Relaxed surfaces of Hf3AuN2 (P63/mmc)

Miller indices refer to the conventional cell with roughly a = 3.2 Å, c = 19.0 Å. A slab's termination, or an adsorbate's site, needn't be the most stable one. Unless it was free, the lattice is the bulk crystal's, which may come from another functional.

A (10-10) slab (8 Au, 24 Hf and 16 N atoms), relaxed in r2SCAN with the first 24 atoms held:
48
Lattice="3.2498 0 0 0 18.9288 0 0 0 29.0719" pbc="T T F"
N 1.625 1.305 12.191
N 1.625 8.159 12.191
Hf 1.625 12.002 12.191
Hf 1.625 16.391 12.191
Hf 0 0 13.129
Au 0 4.732 13.129
Hf 0 9.464 13.129
Au 0 14.197 13.129
Hf 1.625 2.538 14.067
Hf 1.625 6.927 14.067
N 1.625 10.77 14.067
N 1.625 17.624 14.067
N 0 1.305 15.005
N 0 8.159 15.005
Hf 0 12.002 15.005
Hf 0 16.391 15.005
Hf 1.625 0 15.943
Au 1.625 4.732 15.943
Hf 1.625 9.464 15.943
Au 1.625 14.197 15.943
Hf 0 2.538 16.881
Hf 0 6.927 16.881
N 0 10.77 16.881
N 0 17.624 16.881
Au 0 4.732 7.394
Hf 1.625 2.621 8.647
Hf 1.625 6.844 8.647
N 0 1.281 9.321
N 0 8.184 9.321
Hf 1.625 0.094 10.408
Hf 1.625 9.37 10.408
Au 1.625 4.732 10.483
N 0 10.825 11.237
N 0 17.568 11.237
Hf 0 2.52 11.306
Hf 0 6.944 11.306
N 1.625 1.361 17.835
N 1.625 8.103 17.835
Hf 1.625 11.984 17.766
Hf 1.625 16.409 17.766
Au 0 14.197 18.589
Hf 0 9.559 18.664
Hf 0 18.835 18.664
N 1.625 10.745 19.751
N 1.625 17.648 19.751
Hf 0 12.085 20.425
Hf 0 16.308 20.425
Au 1.625 14.197 21.677

A (10-11) slab (8 Au, 24 Hf and 16 N atoms), relaxed in r2SCAN with the first 24 atoms held:
48
Lattice="3.2498 0 0 1.6249 19.1369 0 0 0 29.0602" pbc="T T F"
N 3.25 10.101 12.1
Hf 1.625 18.309 12.372
N 1.625 7.381 12.644
Au 3.25 3.853 13.068
N 3.25 16.88 13.108
Hf 1.625 11.182 13.209
Hf 1.625 1.544 13.673
Hf 3.25 8.534 13.764
Hf 1.625 15.523 13.854
Hf 1.625 5.886 14.318
N 3.25 0.187 14.419
Au 3.25 13.214 14.459
N 1.625 9.687 14.883
Hf 3.25 17.895 15.155
N 3.25 6.967 15.427
Au 1.625 3.439 15.851
N 1.625 16.466 15.891
Hf 3.25 10.768 15.993
Hf 3.25 1.13 16.457
Hf 1.625 8.12 16.547
Hf 3.25 15.109 16.638
Hf 3.25 5.472 17.102
Au 1.625 12.801 17.243
N 3.25 18.91 17.203
Au 3.25 4.737 7.368
Hf 1.625 2.484 8.335
N 3.25 1.071 8.785
Hf 1.625 6.602 8.944
Hf 3.25 18.869 9.676
N 3.25 7.82 9.806
N 1.625 17.322 10.251
Au 1.625 4.255 10.467
Hf 3.25 1.943 10.958
Hf 3.25 16.088 11.043
Hf 1.625 8.842 11.055
Hf 3.25 6.311 11.596
N 1.625 0.599 11.663
Au 1.625 13.848 11.694
N 3.25 9.278 17.627
Hf 1.625 17.412 17.825
N 1.625 6.472 18.206
Hf 1.625 10.393 18.764
N 3.25 16.118 18.761
Hf 3.25 7.771 19.179
Hf 1.625 14.722 19.299
Au 3.25 12.449 20.103
N 1.625 8.723 20.46
Hf 3.25 9.876 21.272

A (0001) slab (2 Au, 6 Hf and 4 N atoms), relaxed in r2SCAN with the first 5 atoms held:
12
Lattice="3.2498 0 0 -1.6249 2.8144 0 0 0 31.7343" pbc="T T F"
Hf 0 0 12.232
N 1.625 0.938 13.537
Hf 0 1.876 14.77
Au 0 0 16.964
Hf 0 1.876 19.159
Au 0 0 7.6
Hf 1.625 0.938 9.68
N 0 1.876 10.941
N 1.625 0.938 20.42
Hf 0 0 21.742
N 0 1.876 22.992
Hf 1.625 0.938 24.271

A (20-21) slab (16 Au, 48 Hf and 32 N atoms), relaxed in r2SCAN with the first 54 atoms held:
96
Lattice="3.2498 0 0 1.6249 37.9621 0 0 0 30.04" pbc="T T F"
N 1.625 0.954 11.924
Hf 1.625 28.106 12.061
N 3.25 17.297 12.198
N 1.625 7.789 12.432
Au 1.625 32.826 12.412
Hf 3.25 21.129 12.483
Hf 1.625 11.621 12.717
Hf 3.25 25.506 12.808
Hf 1.625 37.545 12.762
Hf 1.625 15.998 13.042
Au 3.25 4.302 13.113
N 3.25 29.339 13.093
N 1.625 19.831 13.327
Hf 3.25 9.021 13.464
N 3.25 36.174 13.601
Au 3.25 13.74 13.815
N 1.625 26.666 13.835
Hf 1.625 2.044 13.886
Hf 1.625 30.498 14.12
Hf 1.625 6.421 14.212
Hf 3.25 18.459 14.166
Hf 1.625 34.875 14.445
N 1.625 10.253 14.496
Au 3.25 23.179 14.517
N 3.25 0.745 14.73
Hf 3.25 27.898 14.867
N 1.625 17.088 15.005
N 3.25 7.58 15.238
Au 3.25 32.617 15.218
Hf 1.625 20.921 15.289
Hf 3.25 11.413 15.523
Hf 1.625 25.298 15.615
Hf 3.25 37.336 15.569
Hf 3.25 15.79 15.849
Au 1.625 4.093 15.92
N 1.625 29.13 15.9
N 3.25 19.622 16.134
Hf 1.625 8.812 16.271
N 1.625 35.965 16.408
Au 1.625 13.532 16.622
N 3.25 26.457 16.642
Hf 3.25 1.835 16.693
Hf 3.25 30.289 16.927
Hf 3.25 6.212 17.018
Hf 1.625 18.251 16.972
N 3.25 10.045 17.303
Au 1.625 22.97 17.323
Hf 3.25 34.666 17.252
N 1.625 0.537 17.537
Hf 1.625 27.689 17.674
N 3.25 16.88 17.811
N 1.625 7.372 18.045
Au 1.625 32.408 18.025
Hf 3.25 20.712 18.096
Au 3.25 4.746 7.384
Hf 1.625 2.555 8.488
Hf 1.625 6.744 8.799
Au 3.249 23.617 8.791
N 3.25 1.17 9.057
N 3.25 8.029 9.573
Hf 1.625 21.401 9.853
Hf 3.25 37.867 10.041
Hf 1.625 25.669 10.167
N 3.249 20.013 10.439
Au 1.625 4.506 10.476
Hf 1.625 9.13 10.744
N 1.625 36.361 10.759
N 3.25 26.962 10.928
Hf 3.25 2.239 11.139
Hf 3.249 6.645 11.462
Hf 1.625 18.771 11.455
Hf 3.25 35.157 11.641
N 3.25 10.518 11.678
Au 1.625 23.386 11.828
Hf 1.625 11.203 18.275
Hf 1.625 37.05 18.265
Hf 3.25 25.15 18.404
Hf 1.625 15.608 18.604
N 3.25 28.935 18.668
Hf 3.25 8.725 18.994
N 1.625 19.469 18.961
Au 3.25 13.345 19.262
N 3.25 35.832 19.292
N 1.625 26.193 19.456
Hf 3.25 17.957 19.681
Hf 1.625 30.127 19.721
Hf 1.625 34.48 19.931
N 1.625 9.823 20.167
Hf 3.25 27.554 20.334
N 1.625 16.696 20.675
Hf 3.25 11.109 20.937
Au 3.25 32.277 20.904
Hf 3.249 15.309 21.251
N 1.625 28.593 21.541
Au 1.625 13.116 22.347
Hf 3.25 29.805 22.262

A (10-12) slab (8 Au, 24 Hf and 16 N atoms), relaxed in r2SCAN with the first 18 atoms held:
48
Lattice="3.2498 0 0 0 19.748 0 0 0 28.1364" pbc="T T F"
N 0 18.86 12.192
Hf 1.625 10.167 12.543
Hf 0 7.467 12.719
Hf 1.625 17.341 12.719
Hf 1.625 4.768 12.895
N 0 15.823 13.247
Hf 1.625 14.374 13.795
N 1.625 8.451 13.991
Au 1.625 2.129 14.068
N 0 5.682 14.146
Au 0 12.003 14.068
Hf 0 19.506 14.342
N 1.625 18.058 14.89
Hf 0 9.365 15.241
Hf 1.625 6.665 15.417
Hf 0 16.539 15.417
Hf 0 3.965 15.593
N 1.625 15.021 15.944
Hf 1.625 6.395 7.787
Au 1.625 3.696 8.579
N 0 7.408 8.761
Hf 0 1.364 9.099
N 1.625 19.655 9.419
Hf 0 18.232 10.126
Hf 0 5.512 10.21
Hf 1.625 8.175 10.157
N 1.625 16.636 10.483
Hf 0 15.309 11.096
N 0 9.256 11.339
Au 0 2.907 11.44
Au 1.625 13.007 11.428
N 1.625 6.476 11.484
Hf 1.625 0.544 11.685
Hf 0 13.589 16.451
Au 0 1.125 16.709
N 0 7.656 16.652
Au 1.625 11.226 16.696
N 1.625 4.876 16.798
Hf 1.625 18.571 17.04
N 0 17.244 17.653
Hf 1.625 8.621 17.927
Hf 0 5.957 17.979
Hf 1.625 15.649 18.01
N 0 14.225 18.718
Hf 1.625 12.769 19.037
N 1.625 6.725 19.375
Au 0 10.437 19.557
Hf 0 7.737 20.349
